Relaxed point defects in CdIn4P4Se (R3m)

Each is one defect in a periodic cell, named by the atoms that it adds and removes. Nearby atoms may have rearranged, and its site needn't be the most stable one. Unless it was free, the lattice is the bulk crystal's, which may come from another functional.

One In vacancy (Cd7In27P28Se7, charge -3), relaxed in r2SCAN:
69
Lattice="-8.3894 -7.2655 0 2.0974 -10.8982 0 0 -2.4218 17.2683" pbc="T T T"
P -6.299 -18.151 2.48
P -4.195 -14.526 2.48
P -6.296 -10.889 2.48
P -2.106 -10.896 2.482
P -4.199 -7.259 2.479
P -0.007 -7.261 2.48
P -2.095 -3.628 2.481
In -6.29 -15.734 3.33
In -4.201 -12.114 3.33
In 0.002 -12.11 3.323
In -6.293 -8.477 3.318
In -2.094 -8.478 3.319
In -4.19 -4.842 3.318
In 0.011 -4.849 3.329
P -6.295 -15.737 5.916
P -4.199 -12.103 5.918
P -0.001 -12.101 5.91
P -6.295 -8.467 5.908
P -2.099 -8.472 5.909
P -4.201 -4.838 5.907
P -0.001 -4.839 5.913
In -4.193 -16.951 6.789
In -6.29 -13.323 6.791
In -2.093 -13.322 6.774
In -4.192 -9.685 6.775
In 0.004 -9.687 6.788
In -2.095 -6.054 6.771
In 0.004 -2.422 6.774
P -4.218 -16.937 9.343
P -6.293 -13.339 9.345
P -2.108 -13.322 9.333
P -4.198 -9.681 9.341
P 0.014 -9.676 9.342
P -2.093 -6.056 9.33
P 0 -2.41 9.332
In -6.297 -10.92 10.191
In -2.076 -10.9 10.191
In -4.206 -7.247 10.192
In -2.093 -3.635 10.189
In -6.289 -18.172 10.307
In -4.188 -14.531 10.311
In -0.001 -7.269 10.3
P -6.279 -10.908 12.75
P -6.293 -17.898 12.815
P -4.42 -14.649 12.822
P -2.088 -10.878 12.751
P 0.212 -7.398 12.812
P -4.22 -7.251 12.751
P -2.092 -3.63 12.75
In -2.201 -15.663 13.442
In -4.159 -12.231 13.441
In 0.128 -12.057 13.435
In -6.414 -8.439 13.438
In -2.011 -8.392 13.442
In 0.001 -4.977 13.436
Se -6.295 -15.742 15.932
Se -2.111 -15.755 16.121
Se -4.225 -12.113 16.122
Se -0.014 -12.087 16.119
Se -2.083 -8.488 16.122
Se -6.291 -8.446 16.119
Se 0.021 -4.842 16.119
Cd -4.337 -16.866 17.198
Cd -6.298 -13.489 17.198
Cd -2.11 -13.323 17.2
Cd 2.094 -13.308 17.197
Cd -4.2 -9.685 17.199
Cd 0.141 -9.608 17.197
Cd -2.088 -6.056 17.199

One In vacancy (Cd7In27P28Se7, charge -2, atomic moments summing to 0.5 μB), relaxed in r2SCAN:
69
Lattice="-8.3894 -7.2655 0 2.0974 -10.8982 0 0 -2.4218 17.2683" pbc="T T T"
P -6.297 -18.151 2.49
P -4.194 -14.523 2.485
P -6.295 -10.895 2.48
P -2.104 -10.893 2.493
P -4.199 -7.26 2.49
P -0.003 -7.254 2.487
P -2.093 -3.627 2.488
In -6.289 -15.73 3.329
In -4.199 -12.113 3.333
In 0.002 -12.11 3.325
In -6.293 -8.482 3.313
In -2.091 -8.474 3.318
In -4.19 -4.84 3.314
In 0.011 -4.845 3.336
P -6.298 -15.734 5.914
P -4.199 -12.103 5.918
P -0.004 -12.099 5.911
P -6.294 -8.469 5.903
P -2.1 -8.467 5.907
P -4.199 -4.837 5.901
P -0.002 -4.834 5.919
In -4.192 -16.95 6.756
In -6.291 -13.32 6.777
In -2.096 -13.324 6.761
In -4.191 -9.685 6.761
In 0 -9.685 6.769
In -2.096 -6.051 6.76
In 0.003 -2.414 6.762
P -4.201 -16.929 9.318
P -6.304 -13.334 9.338
P -2.11 -13.322 9.327
P -4.196 -9.68 9.334
P -0.009 -9.661 9.332
P -2.097 -6.046 9.325
P -0.001 -2.408 9.332
In -6.29 -18.141 10.2
In -6.291 -10.916 10.176
In -2.086 -10.908 10.181
In -4.2 -7.251 10.178
In -2.098 -3.628 10.18
In -4.198 -14.531 10.269
In -0.014 -7.258 10.288
P -6.281 -18.06 12.744
P -6.31 -10.903 12.746
P -4.186 -7.227 12.745
P -4.401 -14.668 12.791
P -2.133 -10.883 12.751
P 0.219 -7.411 12.8
P -2.065 -3.599 12.75
In -2.178 -15.646 13.468
In -4.215 -12.228 13.486
In 0.031 -12.038 13.519
In -6.314 -8.437 13.508
In -2.004 -8.392 13.465
In -0.01 -4.985 13.471
Se -6.285 -15.756 15.887
Se -2.106 -15.75 16.126
Se -4.234 -12.123 16.136
Se -2.078 -8.492 16.126
Se -6.282 -8.441 16.15
Se 0.025 -4.856 16.128
Se -0.007 -12.074 16.159
Cd -4.34 -16.842 17.214
Cd -6.303 -13.52 17.208
Cd -2.112 -13.325 17.222
Cd -8.384 -9.692 17.217
Cd -4.185 -9.689 17.221
Cd 0.157 -9.576 17.215
Cd -2.091 -6.062 17.216

One interstitial Se atom (Cd7In28P28Se8, charge -2), relaxed in r2SCAN:
71
Lattice="-8.3894 -7.2655 0 2.0974 -10.8982 0 0 -2.4218 17.2683" pbc="T T T"
Cd -6.242 -10.983 0.015
Cd -2.044 -10.79 0.007
Cd -0.092 -7.468 0.045
Cd -4.465 -7.422 0.029
Cd -2.338 -3.813 0.047
Cd -6.074 -17.945 0.053
Cd -4.503 -14.359 0.067
P -6.288 -10.9 2.535
P -2.103 -10.845 2.524
P -4.254 -7.263 2.538
P -2.118 -3.628 2.512
P -6.294 -18.106 2.557
P -4.251 -14.517 2.562
P -0.005 -7.272 2.55
In -4.181 -12.094 3.334
In -0.005 -12.085 3.288
In -4.226 -4.839 3.324
In 0.002 -4.846 3.317
In -6.314 -15.726 3.428
In -6.321 -8.483 3.362
In -2.125 -8.443 3.351
P -4.181 -12.081 5.894
P -0.001 -12.102 5.872
P -6.295 -8.456 5.923
P -2.104 -8.446 5.917
P -4.203 -4.823 5.9
P 0 -4.825 5.895
P -6.311 -15.715 5.968
In -4.196 -16.932 6.736
In -6.27 -13.282 6.736
In -2.094 -13.303 6.727
In -4.187 -9.676 6.731
In -0.017 -9.7 6.73
In -2.094 -6.031 6.748
In 0.006 -2.408 6.722
P -4.192 -16.919 9.283
P -6.244 -13.292 9.281
P -2.094 -13.285 9.283
P -4.186 -9.682 9.279
P -0.003 -9.701 9.277
P -2.083 -6.028 9.295
P 0.033 -2.398 9.271
In -6.274 -18.151 10.122
In -6.27 -10.887 10.144
In -4.199 -7.264 10.099
In 0.055 -7.27 10.071
In -2.076 -3.582 10.102
In -4.158 -14.518 10.17
In -2.092 -10.878 10.172
P 0.048 -14.405 12.609
P -4.252 -7.281 12.611
P 0.112 -7.272 12.573
P -6.271 -18.136 12.68
P -4.073 -14.528 12.736
P -6.273 -10.913 12.698
P -2.105 -10.792 12.733
In -6.219 -15.705 13.429
In -0.003 -12.045 13.44
In -4.156 -12.1 13.504
In -6.288 -8.492 13.453
In -1.946 -15.784 13.638
In -2.076 -8.353 13.615
In 0.023 -4.83 13.606
Se -1.954 -6.028 14.815
Se -6.564 -15.745 16.067
Se -4.188 -12.189 16.114
Se 0.101 -12.22 16.084
Se -6.197 -8.23 16.08
Se -2.447 -15.597 16.333
Se -2.254 -8.901 16.326
Se 0.428 -4.522 16.28

One interstitial Se atom (Cd7In28P28Se8, charge -1, atomic moments summing to 0.6 μB), relaxed in r2SCAN:
71
Lattice="-8.3894 -7.2655 0 2.0974 -10.8982 0 0 -2.4218 17.2683" pbc="T T T"
Cd -6.356 -11.02 0
Cd -2.103 -10.951 0.02
Cd 2.06 -10.773 0.046
Cd -4.569 -7.533 0.039
Cd -0.231 -7.421 0.019
Cd -4.623 -14.446 0.055
Cd -2.644 -3.989 0.151
P -4.299 -14.548 2.546
P -6.366 -10.919 2.508
P -2.158 -10.898 2.526
P 2.028 -10.908 2.543
P -4.299 -7.297 2.532
P -0.055 -7.301 2.52
P -2.185 -3.677 2.565
In -4.253 -12.123 3.325
In -0.071 -12.134 3.321
In -2.166 -8.483 3.328
In -0.053 -4.889 3.331
In -6.36 -15.772 3.396
In -6.366 -8.511 3.365
In -4.293 -4.881 3.362
P -6.311 -15.737 5.949
P -4.206 -12.073 5.886
P -0.017 -12.115 5.888
P -6.307 -8.463 5.926
P -2.098 -8.449 5.891
P -4.23 -4.827 5.929
P -0.006 -4.836 5.906
In -6.274 -13.304 6.731
In -2.12 -13.296 6.729
In -4.177 -9.658 6.718
In -0.018 -9.706 6.723
In -2.107 -6.037 6.731
In -0.003 -2.416 6.724
In -4.205 -16.948 6.769
P -4.147 -16.909 9.328
P -6.207 -13.272 9.285
P -2.084 -13.243 9.29
P 0.039 -9.683 9.273
P -4.117 -9.61 9.27
P -2.051 -6.002 9.285
P 0.054 -2.378 9.276
In 0.08 -7.251 10.029
In -6.236 -18.132 10.137
In -6.196 -10.834 10.062
In -2.072 -3.559 10.064
In -4.121 -14.498 10.198
In -2.05 -10.835 10.193
In -4.132 -7.214 10.165
P 0.157 -7.228 12.547
P 0.087 -14.389 12.592
P -6.122 -10.808 12.605
P -6.199 -18.099 12.704
P -4.111 -7.208 12.726
P -3.983 -14.504 12.767
P -2.022 -10.719 12.761
In 0.138 -4.754 13.264
In -6.15 -15.65 13.441
In 0.06 -12.011 13.449
In -4.069 -12.064 13.508
In -6.201 -8.43 13.521
In -1.792 -15.757 13.719
In -1.951 -8.239 13.699
Se -1.51 -5.829 15.171
Se -7.66 -11.618 15.909
Se -6.648 -15.761 16.053
Se -4.201 -12.281 16.129
Se -0.045 -12.211 16.088
Se -6.329 -8.325 16.148
Se -2.486 -15.769 16.291
Se -2.421 -8.857 16.275

One interstitial P atom (Cd7In28P29Se7, charge +1), relaxed in r2SCAN:
71
Lattice="-8.3894 -7.2655 0 2.0974 -10.8982 0 0 -2.4218 17.2683" pbc="T T T"
Cd -2.071 -10.851 0.015
P -6.187 -17.852 2.306
P -4.308 -7.006 2.33
P -4.166 -14.5 2.483
P -6.269 -11.168 2.503
P -2.03 -10.853 2.531
P -0.23 -7.222 2.497
P -1.962 -3.44 2.476
In -6.411 -15.501 3.299
P -6.298 -6.898 3.318
In -4.052 -4.62 3.293
In -4.046 -12.171 3.379
In 0.178 -11.956 3.366
In -2.307 -8.458 3.357
In -0.082 -4.877 3.393
In -6.302 -9.239 3.977
P -6.325 -15.738 5.862
P -4.169 -12.153 5.942
P 0.04 -12.105 5.932
P -2.158 -8.505 5.93
P -4.161 -4.851 5.859
P -0.02 -4.883 5.951
P -6.302 -8.679 6.386
In -4.195 -16.996 6.567
In -0.013 -9.68 6.739
In -6.282 -13.351 6.761
In -2.059 -13.36 6.753
In -2.115 -6.095 6.764
In -4.089 -9.82 6.94
In -0.116 -2.541 6.945
P -4.198 -16.947 9.211
P -6.295 -13.327 9.321
P -2.094 -13.332 9.327
P -0.011 -9.68 9.307
P -2.108 -6.057 9.323
P -4.159 -9.718 9.458
P -0.049 -2.447 9.467
In -6.276 -18.134 10.109
In -4.195 -14.562 10.126
In -0.003 -7.27 10.138
In -4.216 -7.249 10.117
In -6.291 -10.927 10.17
In -2.05 -10.934 10.203
In -2.141 -3.672 10.222
P -6.298 -18.131 12.688
P -4.203 -14.528 12.713
P -6.288 -10.898 12.738
P 0.001 -7.254 12.709
P -4.199 -7.232 12.686
P -2.086 -10.894 12.76
P -2.116 -3.634 12.778
In -6.29 -8.457 13.436
In -6.294 -15.734 13.53
In -2.117 -15.74 13.546
In -4.186 -12.117 13.522
In 0.023 -12.1 13.517
In -2.102 -8.455 13.485
In 0.007 -4.845 13.51
Se -6.281 -8.325 16.043
Se -0.021 -12.026 16.135
Se -2.096 -8.378 16.105
Se 0.022 -4.781 16.135
Se -6.329 -15.663 16.16
Se -2.097 -15.678 16.162
Se -4.177 -12.077 16.158
Cd -6.25 -20.478 17.063
Cd -4.227 -9.602 17.081
Cd -2.081 -5.979 17.236
Cd -4.213 -16.838 17.251
Cd -6.289 -13.222 17.265
Cd -0.038 -9.612 17.254

One interstitial P atom (Cd7In28P29Se7, charge +3), loosely relaxed in r2SCAN:
71
Lattice="-8.3894 -7.2655 0 2.0974 -10.8982 0 0 -2.4218 17.2683" pbc="T T T"
P -6.222 -18.136 2.436
P -4.242 -14.495 2.464
P -6.234 -10.882 2.473
P -2.137 -10.85 2.461
P -4.203 -7.321 2.461
P -0.013 -7.318 2.459
P -2.103 -3.62 2.709
In 0.019 -11.886 3.197
In -4.364 -4.951 3.211
In 0.177 -4.947 3.226
In -6.294 -15.749 3.283
In -4.162 -12.113 3.328
In -6.29 -8.498 3.325
In -2.103 -8.461 3.335
P -2.126 -3.592 4.99
P 0.018 -12.269 5.824
P -0.143 -4.743 5.85
P -6.325 -15.772 5.859
P -4.264 -12.087 5.896
P -2.109 -8.538 5.901
P -6.218 -8.421 5.889
P -4.041 -4.748 5.852
In -4.236 -16.921 6.771
In -6.293 -13.361 6.769
In -4.197 -9.693 6.808
In -0.006 -9.675 6.794
In -2.233 -13.232 6.884
In -2.09 -6.198 6.872
In 0.158 -2.339 6.862
P -4.169 -16.925 9.313
P -6.319 -13.321 9.317
P 0.001 -9.718 9.33
P -2.107 -13.3 9.394
P -4.205 -9.687 9.35
P -2.096 -6.064 9.382
P 0.013 -2.411 9.375
In -6.262 -18.148 10.164
In -4.209 -14.527 10.181
In -6.284 -10.916 10.187
In -2.106 -10.876 10.206
In -4.196 -7.277 10.186
In 0.006 -7.294 10.175
In -2.09 -3.634 10.166
P -6.281 -18.159 12.717
P -4.195 -14.533 12.739
P -6.304 -10.911 12.742
P -4.196 -7.261 12.743
P -0.002 -7.279 12.737
P -2.096 -3.635 12.728
P -2.097 -10.885 12.756
In -6.285 -15.753 13.521
In -2.088 -15.746 13.531
In -4.19 -12.116 13.51
In 0.013 -12.113 13.497
In -6.287 -8.49 13.508
In -2.098 -8.471 13.55
In -0.006 -4.864 13.527
Se -6.303 -15.74 16.135
Se -4.202 -12.112 16.121
Se 0 -12.118 16.116
Se -6.283 -8.467 16.124
Se -2.104 -15.73 16.177
Se -2.102 -8.48 16.191
Se 0.009 -4.848 16.172
Cd -6.282 -20.562 17.182
Cd -4.218 -16.958 17.206
Cd -6.267 -13.333 17.219
Cd -2.105 -13.288 17.207
Cd -4.22 -9.711 17.208
Cd 0.016 -9.718 17.204
Cd -2.097 -6.048 17.181

One interstitial P atom (Cd7In28P29Se7, charge -1), loosely relaxed in r2SCAN:
71
Lattice="-8.3894 -7.2655 0 2.0974 -10.8982 0 0 -2.4218 17.2683" pbc="T T T"
Cd -2.135 -3.478 0.027
Cd -4.089 -6.951 0.118
Cd -6.278 -10.277 0.246
P -6.321 -18.104 2.517
P -4.225 -14.491 2.487
P -2.122 -10.86 2.492
P -0.051 -7.224 2.496
P -2.134 -3.579 2.535
P -4.222 -7.193 2.596
P -6.328 -10.802 2.66
In -6.324 -15.687 3.328
In -4.202 -12.08 3.32
In -0.022 -12.06 3.34
In -2.119 -8.453 3.345
In -0.046 -4.823 3.332
In -6.329 -8.387 3.425
In -4.225 -4.774 3.38
P -6.311 -15.744 5.907
P -4.203 -12.12 5.909
P -0.005 -12.106 5.913
P -2.118 -8.489 5.922
P -0.022 -4.876 5.9
P -4.203 -4.826 5.944
P -6.31 -8.463 5.976
In -6.296 -13.335 6.738
In -0.011 -9.696 6.75
In -0.014 -2.47 6.715
In -4.202 -16.941 6.753
In -2.093 -13.312 6.76
In -4.203 -9.713 6.754
In -2.111 -6.077 6.753
P -4.196 -17.017 9.301
P -6.282 -13.394 9.302
P -2.082 -13.373 9.321
P -4.194 -9.758 9.325
P -0.006 -9.749 9.314
P -2.101 -6.128 9.319
P -0.001 -2.544 9.27
In -6.288 -18.292 10.04
In -4.166 -14.607 10.139
In -4.198 -7.341 10.149
In -6.28 -10.992 10.152
In -2.09 -10.969 10.182
In 0.013 -7.332 10.157
In -2.093 -3.717 10.173
P -6.302 -18.408 12.566
P -4.221 -14.684 12.675
P -6.285 -11.042 12.721
P -2.132 -11.043 12.744
P -4.205 -7.376 12.718
P 0.002 -7.398 12.721
P -2.094 -3.774 12.742
In -6.321 -16.027 13.426
In -2.117 -15.854 13.539
In -0.001 -12.242 13.529
In -6.292 -8.619 13.501
In -2.103 -8.614 13.517
In -4.249 -12.307 13.637
In 0.033 -4.993 13.573
Se -5.439 -14.363 15.825
P -6.369 -16.449 15.886
Se -0.066 -12.065 16.143
Se -6.255 -8.6 16.111
Se -2.066 -8.286 16.123
Se -2.17 -15.761 16.166
Se -3.976 -11.694 16.184
Se -0.069 -4.712 16.181
Cd -4.318 -17.043 17.23
Cd -2.17 -13.312 17.227
Cd -0.03 -9.527 17.246
Cd 2.036 -13.173 17.262

One interstitial P atom (Cd7In28P29Se7, charge -3), loosely relaxed in r2SCAN:
71
Lattice="-8.3894 -7.2655 0 2.0974 -10.8982 0 0 -2.4218 17.2683" pbc="T T T"
Cd -4.601 -14.955 0.124
Cd -5.803 -10.95 0.075
Cd -0.136 -6.805 0.126
P -6.33 -18.172 2.447
P -2.084 -10.938 2.389
P -4.181 -7.251 2.444
P -2.11 -3.594 2.425
P -4.28 -14.593 2.603
P -6.238 -10.891 2.557
P -0.034 -7.2 2.614
In -4.159 -12.137 3.307
In -0.009 -12.109 3.337
In -2.112 -8.538 3.253
In -6.284 -8.442 3.258
In -4.186 -4.839 3.274
In -0.006 -4.772 3.33
In -6.364 -15.793 3.388
P -2.105 -8.533 5.849
P -6.241 -8.427 5.848
P -4.213 -12.099 5.885
P -0.001 -12.096 5.913
P -4.189 -4.839 5.87
P 0.004 -4.801 5.909
P -6.322 -15.755 5.969
In -2.085 -6.109 6.639
In -2.122 -13.312 6.688
In 0.065 -2.364 6.673
In -4.18 -16.939 6.766
In -6.295 -13.317 6.756
In -4.193 -9.693 6.776
In -0.019 -9.699 6.807
P -2.141 -13.289 9.221
P -2.083 -6.109 9.179
P 0.082 -2.361 9.202
P -4.192 -16.947 9.343
P -6.278 -13.319 9.337
P -4.19 -9.677 9.36
P -0.006 -9.672 9.372
In -2.06 -3.624 9.766
In -6.294 -18.174 10.225
In -4.158 -14.534 10.219
In -6.304 -10.902 10.208
In -2.079 -10.923 10.219
In -4.163 -7.233 10.199
In 0 -7.229 10.216
P -2.09 -3.634 12.18
P -6.348 -18.205 12.791
P -4.143 -14.558 12.784
P -2.055 -10.973 12.782
P -6.38 -10.898 12.771
P -4.144 -7.194 12.765
P -0.002 -7.192 12.782
In -4.24 -12.109 13.523
In -2.065 -8.523 13.522
In -6.253 -8.442 13.51
In -6.293 -15.752 13.569
In -1.89 -15.621 13.704
In 0.006 -12.393 13.703
In -0.24 -4.719 13.701
P -0.084 -14.563 15.234
Se -3.878 -12.086 16.127
Se -6.425 -8.758 16.114
Se -2.219 -8.223 16.129
Se -6.3 -15.711 16.189
Se 0.445 -5.126 16.335
Se -2.678 -16.054 16.354
Se 0.086 -11.565 16.374
Cd -1.764 -13.514 17.078
Cd 1.817 -13.535 17.135
Cd -2.199 -5.673 17.111
Cd -4.176 -9.661 17.179

One interstitial P atom (Cd7In28P29Se7, charge +2, atomic moments summing to 0.5 μB), relaxed in r2SCAN:
71
Lattice="-8.3894 -7.2655 0 2.0974 -10.8982 0 0 -2.4218 17.2683" pbc="T T T"
Cd -2.107 -10.911 0.001
P -6.226 -11.18 2.42
P -0.32 -7.213 2.425
P -1.861 -3.404 2.426
P -6.069 -18.019 2.474
P -4.17 -14.784 2.465
P -2.129 -10.933 2.532
P -4.393 -7.108 2.523
P -6.342 -6.005 3.223
In -6.699 -15.524 3.447
In -6.276 -8.904 3.425
In -2.278 -8.52 3.445
In -0.001 -4.854 3.393
In -3.803 -4.608 3.42
In -4.124 -12.261 3.471
In 0.052 -11.945 3.461
P -6.296 -8.545 5.939
P -4.129 -4.795 5.938
P -0.002 -4.841 5.937
P -6.372 -15.707 5.957
P -4.195 -12.155 5.999
P 0.02 -12.073 5.991
P -2.144 -8.476 5.979
In -4.191 -16.948 6.548
In -6.316 -13.315 6.833
In -2.063 -13.307 6.835
In -4.197 -9.73 6.824
In -0.045 -9.671 6.84
In -2.073 -6.058 6.808
In -0.005 -2.445 6.815
P -4.195 -16.944 9.187
P -6.295 -13.328 9.371
P -2.089 -13.317 9.378
P -4.196 -9.688 9.365
P -0.012 -9.676 9.378
P -2.089 -6.046 9.352
P 0.008 -2.422 9.36
In -6.26 -18.146 10.108
In -4.186 -14.57 10.138
In -4.214 -7.242 10.107
In -6.282 -10.913 10.168
In -2.095 -10.903 10.192
In 0.001 -7.265 10.197
In -2.083 -3.635 10.184
P -6.281 -18.159 12.686
P -4.192 -14.535 12.723
P -6.276 -10.904 12.727
P -4.194 -7.242 12.682
P -2.09 -10.89 12.757
P 0.004 -7.258 12.764
P -2.087 -3.63 12.753
In -6.274 -8.476 13.438
In -6.278 -15.761 13.507
In -2.093 -15.742 13.519
In -4.177 -12.117 13.525
In 0.026 -12.107 13.512
In -2.11 -8.465 13.508
In 0.023 -4.836 13.527
Se -6.301 -15.799 16.142
Se -6.276 -8.493 16.059
Se -2.149 -8.446 16.144
Se -2.124 -15.74 16.159
Se -4.179 -12.096 16.168
Se -0.009 -12.136 16.157
Se 0.041 -4.818 16.158
Cd -4.197 -17.028 17.185
Cd -6.269 -13.365 17.162
Cd -4.233 -9.669 17.247
Cd -0.054 -9.698 17.168
Cd -8.347 -9.642 17.193
Cd -2.084 -6.021 17.174

One interstitial P atom (Cd7In28P29Se7, charge -2, atomic moments summing to 0.6 μB), loosely relaxed in r2SCAN:
71
Lattice="-8.3894 -7.2655 0 2.0974 -10.8982 0 0 -2.4218 17.2683" pbc="T T T"
Cd -5.966 -10.843 0.038
Cd 0.007 -6.952 0.108
Cd -4.622 -14.888 0.223
P -2.074 -10.911 2.419
P -6.294 -18.154 2.516
P -6.244 -10.873 2.536
P -4.156 -7.238 2.458
P -2.087 -3.599 2.464
P 0.001 -7.213 2.606
P -4.265 -14.576 2.672
In -4.156 -12.104 3.31
In 0.002 -12.103 3.335
In -2.089 -8.514 3.282
In -6.247 -8.436 3.282
In -4.164 -4.835 3.306
In 0.016 -4.783 3.339
In -6.348 -15.78 3.451
P -4.192 -12.087 5.889
P 0.012 -12.091 5.91
P -2.081 -8.513 5.87
P -6.214 -8.424 5.855
P -4.17 -4.835 5.893
P 0.026 -4.804 5.91
P -6.304 -15.75 6.009
In 0.083 -2.36 6.642
In -2.101 -13.307 6.695
In -2.065 -6.095 6.661
In -4.159 -16.939 6.769
In -6.273 -13.304 6.755
In -4.169 -9.688 6.772
In -0.006 -9.701 6.809
P -2.102 -13.294 9.237
P -2.068 -6.084 9.206
P 0.135 -2.333 9.176
P -4.178 -16.943 9.345
P -6.269 -13.305 9.328
P -4.17 -9.677 9.35
P 0.003 -9.673 9.372
In -1.978 -3.586 9.749
In -6.284 -18.162 10.214
In -4.153 -14.527 10.175
In -6.279 -10.894 10.197
In -2.07 -10.922 10.2
In -4.155 -7.24 10.173
In 0.014 -7.232 10.19
P -2.086 -3.633 12.182
P -4.22 -14.562 12.739
P -4.201 -7.255 12.74
P -6.409 -18.237 12.781
P -2.11 -10.97 12.766
P -6.412 -10.917 12.764
P -0.034 -7.229 12.761
In -6.334 -15.793 13.543
In -2.019 -15.687 13.488
In -4.272 -12.119 13.521
In -6.324 -8.47 13.504
In -2.098 -8.527 13.521
In -0.281 -4.777 13.625
In -0.107 -12.403 13.67
P -0.482 -14.711 15.148
Se -3.95 -12.072 16.125
Se -6.326 -8.639 16.131
Se -2.09 -8.315 16.137
Se -6.248 -15.66 16.164
Se 0.15 -11.733 16.328
Se 0.278 -4.962 16.27
Se -2.593 -16.056 16.478
Cd -1.866 -13.474 17.121
Cd -4.111 -9.637 17.204
Cd -2.188 -5.815 17.165
Cd -0.101 -2.515 17.238

One interstitial Cd atom (Cd8In28P28Se7, charge +2), relaxed in r2SCAN:
71
Lattice="-8.3894 -7.2655 0 2.0974 -10.8982 0 0 -2.4218 17.2683" pbc="T T T"
Cd -6.286 -6.059 1.558
P -6.302 -18.15 2.527
P -4.201 -14.53 2.523
P -6.308 -10.931 2.486
P -2.095 -10.897 2.469
P -4.19 -7.273 2.535
P -0.032 -7.236 2.49
P -2.069 -3.624 2.487
In -0.066 -12.154 3.378
In -4.189 -12.028 3.374
In -2.022 -8.532 3.382
In -0.001 -4.848 3.383
In -6.394 -15.679 3.459
In -6.292 -8.597 3.457
In -4.089 -4.797 3.46
P -4.193 -12.117 5.92
P 0.009 -12.09 5.922
P -2.111 -8.471 5.926
P -0.003 -4.835 5.93
P -6.301 -15.729 5.978
P -6.297 -8.479 5.978
P -4.189 -4.833 5.98
In -4.192 -16.952 6.768
In -6.293 -13.305 6.771
In -2.082 -13.304 6.769
In -4.187 -9.705 6.769
In -0.012 -9.683 6.773
In -2.079 -6.058 6.769
In -0.008 -2.431 6.776
P -4.195 -16.954 9.323
P -6.291 -13.32 9.323
P -2.096 -13.315 9.322
P -4.197 -9.693 9.324
P -0.011 -9.686 9.325
P -2.093 -6.056 9.321
P -0.005 -2.422 9.329
In -6.295 -18.165 10.121
In -4.188 -14.536 10.126
In -6.291 -10.909 10.128
In -2.096 -10.905 10.14
In -4.185 -7.272 10.119
In 0.006 -7.271 10.134
In -2.095 -3.64 10.132
P -6.298 -18.153 12.699
P -4.192 -14.528 12.7
P -6.293 -10.906 12.705
P -2.095 -10.897 12.709
P -4.185 -7.264 12.698
P 0.001 -7.264 12.705
P -2.099 -3.631 12.703
In -6.286 -8.481 13.4
In -6.283 -15.738 13.481
In -2.095 -15.745 13.478
In -4.183 -12.113 13.482
In 0.007 -12.118 13.48
In -2.086 -8.486 13.485
In -0.004 -4.851 13.483
Se -6.329 -15.714 16.114
Se -2.067 -15.728 16.112
Se -4.208 -12.148 16.116
Se -0.038 -12.076 16.113
Se -6.294 -8.472 16.105
Se -2.067 -8.456 16.119
Se -0.012 -4.871 16.117
Cd -4.203 -16.804 17.175
Cd 1.962 -13.384 17.18
Cd -6.308 -13.311 17.242
Cd -2.101 -13.322 17.219
Cd -4.06 -9.766 17.187
Cd 0.005 -9.682 17.246
Cd -2.103 -6.059 17.243

One interstitial In atom (Cd7In29P28Se7, charge +3), relaxed in r2SCAN:
71
Lattice="-8.3894 -7.2655 0 2.0974 -10.8982 0 0 -2.4218 17.2683" pbc="T T T"
In -6.286 -6.055 1.549
P -6.264 -18.124 2.506
P -4.202 -14.573 2.503
P -6.31 -10.949 2.475
P -2.09 -10.898 2.45
P -4.224 -7.252 2.518
P -0.048 -7.224 2.481
P -2.052 -3.618 2.477
In -0.09 -12.169 3.392
In -4.184 -11.992 3.387
In -1.998 -8.548 3.393
In 0 -4.848 3.402
In -6.43 -15.656 3.49
In -6.292 -8.636 3.489
In -4.052 -4.777 3.492
P -4.19 -12.128 5.915
P 0.018 -12.084 5.919
P -2.122 -8.469 5.922
P -0.003 -4.837 5.937
P -6.305 -15.73 5.993
P -6.296 -8.483 5.993
P -4.188 -4.829 5.993
In -4.192 -16.953 6.777
In -6.296 -13.304 6.781
In -2.073 -13.299 6.778
In -4.187 -9.714 6.778
In -0.021 -9.678 6.783
In -2.078 -6.058 6.78
In -0.007 -2.436 6.786
P -4.194 -16.955 9.327
P -6.293 -13.32 9.328
P -2.093 -13.312 9.325
P -4.198 -9.695 9.328
P -0.011 -9.686 9.329
P -2.094 -6.058 9.326
P -0.005 -2.422 9.334
In -6.294 -18.165 10.123
In -4.186 -14.535 10.122
In -6.292 -10.909 10.134
In -2.096 -10.904 10.142
In -4.186 -7.275 10.122
In 0.005 -7.271 10.138
In -2.095 -3.642 10.132
P -6.301 -18.152 12.708
P -4.193 -14.525 12.697
P -6.296 -10.909 12.716
P -2.096 -10.898 12.71
P -4.186 -7.265 12.708
P -0.001 -7.264 12.708
P -2.101 -3.633 12.704
In -6.289 -8.481 13.368
In -6.282 -15.733 13.471
In -2.1 -15.741 13.465
In -4.181 -12.113 13.474
In 0.004 -12.123 13.47
In -2.084 -8.491 13.477
In -0.011 -4.852 13.477
Se -6.344 -15.708 16.107
Se -2.048 -15.723 16.103
Se -4.212 -12.166 16.112
Se -0.05 -12.064 16.106
Se -2.055 -8.448 16.114
Se -0.01 -4.886 16.114
Se -6.291 -8.469 16.158
Cd -4.201 -16.739 17.138
Cd 1.911 -13.411 17.142
Cd -6.308 -13.313 17.234
Cd -2.099 -13.324 17.199
Cd -4.006 -9.8 17.156
Cd 0.005 -9.682 17.239
Cd -2.102 -6.059 17.235
